Relaxed point defects in Cd3ZnTe4 (P-43m)

Each is one defect in a periodic cell, named by the atoms that it adds and removes. Nearby atoms may have rearranged, and its site needn't be the most stable one. Unless it was free, the lattice is the bulk crystal's, which may come from another functional.

One interstitial Cu atom (Cd18CuTe24Zn6), relaxed in r2SCAN+rVV10 with the lattice free:
49
Lattice="-6.402 -6.4136 0.0124 -6.4005 6.412 0.0194 -19.1558 -0.013 -19.1871" pbc="T T T"
Cd -22.364 -3.238 -19.17
Zn -31.902 0.008 -19.148
Te -20.693 -1.512 -17.691
Te -24.041 1.57 -17.653
Te -23.844 -5.046 -17.596
Te -27.163 -1.435 -17.64
Cd -25.455 -3.283 -16.239
Cd -19.167 -3.162 -15.994
Cu -28.742 0.003 -15.997
Cd -22.349 0.026 -16.022
Cd -20.865 4.802 -14.557
Te -20.822 -4.861 -14.453
Te -24.066 -1.501 -14.359
Te -17.616 -1.387 -14.442
Te -20.708 1.601 -14.344
Zn -19.25 -6.305 -12.823
Cd -22.405 -3.202 -12.82
Cd -16.171 -3.211 -12.768
Zn -19.174 0.031 -12.829
Te -20.725 -1.51 -11.304
Te -14.368 -1.513 -11.255
Te -17.672 1.574 -11.266
Te -17.714 -4.895 -11.213
Cd -12.797 -3.182 -9.592
Cd -22.362 -0.026 -9.563
Cd -16.02 0.046 -9.573
Cd -12.841 3.26 -9.585
Te -14.331 -4.853 -7.924
Te -17.678 -1.508 -7.917
Te -11.27 -1.509 -7.923
Te -14.339 1.569 -7.914
Zn -12.797 -6.39 -6.383
Cd -16.004 -3.181 -6.384
Cd -9.609 -3.187 -6.38
Zn -12.799 0.036 -6.385
Te -14.337 -1.498 -4.861
Te -7.93 -1.509 -4.868
Te -11.268 1.567 -4.857
Te -11.252 -4.877 -4.844
Cd -12.799 -3.182 -3.213
Cd -6.397 -3.175 -3.194
Cd -9.596 0.023 -3.191
Cd -3.175 0.012 -3.155
Te -7.897 -4.847 -1.494
Te -11.265 -1.522 -1.539
Te -4.868 -1.523 -1.502
Te -7.925 1.573 -1.547
Cd -9.599 -3.179 0.013
Zn -6.406 0.042 -0.004

One interstitial H atom (Cd18HTe24Zn6, atomic moments summing to 0.6 μB), loosely relaxed in r2SCAN+rVV10:
49
Lattice="6.4064 -6.4064 6.4064 6.4064 -6.4064 -6.4064 6.4064 12.8129 0" pbc="T T T"
H 7.182 -5.629 -5.644
Te 11.214 4.796 -4.899
Te 8.37 -4.431 -4.427
Cd 12.778 -3.196 -3.193
Cd 9.63 -0.02 -3.176
Cd 12.793 3.189 -3.226
Cd 9.608 6.382 -3.233
Cd 9.721 -6.475 -3.078
Cd 6.328 -3.079 -3.078
Te 7.932 4.872 -1.553
Te 14.34 -1.548 -1.544
Te 4.851 1.512 -1.544
Te 11.293 1.527 -1.522
Te 14.318 4.862 -1.542
Te 11.262 7.919 -1.543
Te 11.35 -4.878 -1.449
Te 7.933 -1.455 -1.45
Cd 3.312 3.319 -0.073
Zn 12.854 -6.437 0.05
Cd 15.959 -3.268 -0.023
Cd 3.195 -3.187 -0.036
Cd 9.606 -3.202 -0.016
Zn 12.815 -0.031 -0.008
Cd 9.598 3.2 -0.029
Cd 15.991 3.173 -0.032
Zn 6.429 6.445 -0.041
Zn 12.804 6.404 -0.004
Zn 6.395 0.063 0.061
Te 11.254 -7.964 1.511
Te 7.935 -4.874 1.51
Te 4.862 -1.533 1.522
Te 11.274 -1.543 1.535
Te 14.345 1.498 1.507
Te 4.936 4.949 1.531
Te 11.264 4.864 1.508
Te 7.932 7.969 1.493
Te 14.351 -4.908 1.579
Te 7.938 1.576 1.562
Cd 12.78 3.147 3.139
Cd 9.549 6.38 3.135
Cd 9.583 -6.42 3.174
Cd 6.387 -3.23 3.175
Cd 12.799 -3.215 3.203
Cd 9.584 -0.021 3.186
Te 11.254 1.517 4.842
Te 14.32 4.809 4.788
Te 11.203 7.929 4.787
Te 7.913 -1.557 4.852
Zn 12.64 6.25 6.23

One interstitial H atom (Cd36HTe48Zn12, charge +1), loosely relaxed in r2SCAN+rVV10:
97
Lattice="6.4064 12.8129 6.4064 6.4064 6.4064 -12.8129 -6.4064 12.8129 -6.4064" pbc="T T T"
Cd 0.029 15.974 -15.995
Te 1.518 17.679 -14.329
Cd 3.159 9.627 -12.782
Zn 0.01 12.816 -12.799
Zn 6.416 12.835 -12.8
Cd -3.194 16.025 -12.811
Cd 3.217 16.016 -12.797
Zn 0.012 19.229 -12.781
Zn 6.429 19.213 -12.788
Cd 3.209 22.43 -12.789
Zn 6.411 25.615 -12.806
Te 4.859 11.299 -11.29
Te 1.537 14.355 -11.278
Te -1.532 17.691 -11.272
Te 4.879 17.691 -11.273
Te 1.539 20.761 -11.27
Te 4.876 24.103 -11.268
Cd 3.16 6.444 -9.59
Cd 0.002 9.618 -9.598
Cd -3.187 12.85 -9.649
Cd 3.197 12.839 -9.594
Cd 0.017 16.031 -9.611
Cd 6.405 16.017 -9.602
Cd 3.213 19.229 -9.606
Cd 9.575 19.214 -9.642
Cd 6.402 22.428 -9.601
Cd 3.205 25.628 -9.598
Cd 6.291 9.749 -9.47
Te 11.245 20.796 -7.971
Te 4.868 7.925 -7.919
Te 1.538 11.287 -7.936
Te 7.963 11.333 -7.891
Te -1.513 14.332 -7.945
Te 4.879 14.351 -7.928
Te 1.542 17.694 -7.94
Te 7.944 17.688 -7.937
Te 4.885 20.75 -7.936
Te 1.537 24.094 -7.936
Te 7.938 24.105 -7.941
Te 4.876 27.154 -7.924
Zn 12.431 18.839 -6.776
Cd -3.063 16.157 -6.523
Zn 0.009 6.41 -6.391
Cd -3.184 9.569 -6.379
Cd 3.199 9.624 -6.39
Zn 0.03 12.823 -6.391
Zn 6.395 12.84 -6.368
Cd 3.207 16.026 -6.405
Cd 9.57 15.98 -6.411
Zn 0.038 19.247 -6.414
Zn 6.398 19.205 -6.405
Cd 3.222 22.434 -6.42
H -5.568 13.711 -5.568
Te 1.535 7.948 -4.868
Te -1.516 11.271 -4.886
Te 4.871 11.285 -4.864
Te 1.543 14.355 -4.867
Te 4.873 17.685 -4.866
Te 1.567 20.761 -4.883
Te 7.916 20.752 -4.875
Te 4.883 24.094 -4.87
Te 7.928 14.351 -4.838
Te 11.24 17.65 -4.824
Te -1.484 17.738 -4.849
Te -4.584 14.644 -4.586
Cd 0.031 3.219 -3.242
Cd -3.192 6.412 -3.19
Cd 3.218 6.432 -3.207
Cd 0.018 9.61 -3.187
Cd 6.408 9.619 -3.198
Cd 3.207 12.822 -3.193
Cd 0.026 16.024 -3.196
Cd 6.394 16.026 -3.183
Cd 3.213 19.223 -3.2
Cd 0 22.39 -3.236
Cd -3.077 12.698 -3.077
Te 1.578 24.063 -1.564
Te 1.522 4.893 -1.545
Te -1.525 7.946 -1.525
Te 4.885 7.945 -1.526
Te 1.54 11.287 -1.526
Te 4.877 14.343 -1.52
Te -1.493 14.37 -1.493
Te 1.544 17.699 -1.528
Te 7.938 17.689 -1.52
Te 4.888 20.748 -1.529
Te -1.517 20.762 -1.518
Cd 3.21 9.611 -0.002
Zn 6.404 12.799 -0.002
Cd 3.211 16.022 -0.005
Te 1.538 7.949 1.538
Te 4.874 11.28 1.542
Te 7.937 14.345 1.512
Te 1.53 14.37 1.531
Te 4.871 17.696 1.535
Te 1.536 20.737 1.536
Cd 3.209 6.437 3.209

One interstitial H atom (Cd36HTe48Zn12, charge -1), relaxed in r2SCAN+rVV10:
97
Lattice="6.4064 12.8129 6.4064 6.4064 6.4064 -12.8129 -6.4064 12.8129 -6.4064" pbc="T T T"
Cd 0.043 16.001 -15.981
Te 1.573 17.714 -14.36
Cd 3.195 9.642 -12.778
Cd -3.196 16.025 -12.816
Cd 3.208 16.022 -12.828
Zn 0.001 19.214 -12.841
Cd 3.207 22.435 -12.836
Te 4.901 11.278 -11.255
Te 1.536 14.342 -11.298
Te -1.526 17.694 -11.285
Te 4.879 17.69 -11.296
Te 1.532 20.757 -11.301
Te 4.873 24.085 -11.274
Cd 6.528 9.544 -9.686
Cd 3.2 25.675 -9.653
Cd 3.19 6.462 -9.566
Cd 0.004 9.613 -9.607
Cd 3.214 12.818 -9.617
Cd -3.175 12.855 -9.623
Cd -0.001 16.007 -9.617
Cd 6.41 16.019 -9.617
Cd 3.216 19.238 -9.63
Cd 0.013 22.43 -9.617
Cd 6.432 22.416 -9.628
H 11.08 17.489 -8.065
Te 7.932 11.28 -7.958
Te 1.553 17.681 -7.969
Te 1.557 24.113 -7.969
Te 4.905 7.983 -7.942
Te 1.539 11.286 -7.945
Te 4.88 14.348 -7.939
Te -1.536 14.376 -7.922
Te 7.89 17.716 -7.948
Te 4.872 20.774 -7.95
Te 7.945 24.099 -7.949
Te 4.877 27.153 -7.933
Zn 12.02 18.43 -7.19
Cd 9.73 16.128 -6.496
Zn 0.008 6.409 -6.404
Cd -3.177 9.605 -6.379
Cd 3.225 9.627 -6.409
Zn -0.019 12.806 -6.42
Zn 6.436 12.829 -6.4
Cd 3.21 16.019 -6.407
Zn 0.012 19.197 -6.431
Zn 6.375 19.224 -6.413
Cd 3.196 22.436 -6.411
Zn 6.407 25.612 -6.415
Cd -3.271 15.95 -6.299
Te -5.022 14.217 -5.034
Te 7.992 14.396 -4.957
Te 1.542 7.951 -4.882
Te -1.543 11.309 -4.851
Te 4.884 11.301 -4.871
Te 1.526 14.346 -4.889
Te -1.535 17.68 -4.902
Te 4.866 17.692 -4.863
Te 1.524 20.744 -4.908
Te 7.927 20.754 -4.878
Te 4.879 24.094 -4.876
Te 11.273 17.688 -4.743
Cd -3.283 12.941 -3.291
Cd 0.038 3.234 -3.217
Cd -3.192 6.419 -3.202
Cd 3.208 6.415 -3.204
Cd -0.002 9.622 -3.213
Cd 3.204 12.835 -3.206
Cd -0.007 16.024 -3.217
Cd 6.455 16.009 -3.247
Cd -3.191 19.211 -3.21
Cd 3.193 19.245 -3.21
Cd 0.016 22.432 -3.193
Te -1.546 14.347 -1.561
Te 4.899 14.366 -1.559
Te 1.625 24.066 -1.573
Te 1.57 4.872 -1.521
Te -1.514 7.939 -1.531
Te 4.887 7.945 -1.541
Te 1.541 11.284 -1.542
Te 1.55 17.676 -1.548
Te 7.937 17.69 -1.531
Te -1.497 20.696 -1.541
Te 4.883 20.751 -1.531
Zn 0.011 6.383 -0.004
Cd 3.216 9.619 0.002
Zn -0.01 12.826 -0.027
Zn 6.406 12.805 -0.03
Cd 3.219 16.011 -0.009
Zn 0.009 19.183 -0.001
Te 1.54 7.939 1.526
Te 4.889 11.294 1.507
Te 1.537 14.336 1.503
Te 7.939 14.348 1.513
Te 4.877 17.696 1.528
Te 1.536 20.741 1.528
Cd 3.226 12.831 3.224
Te 4.854 14.444 4.85
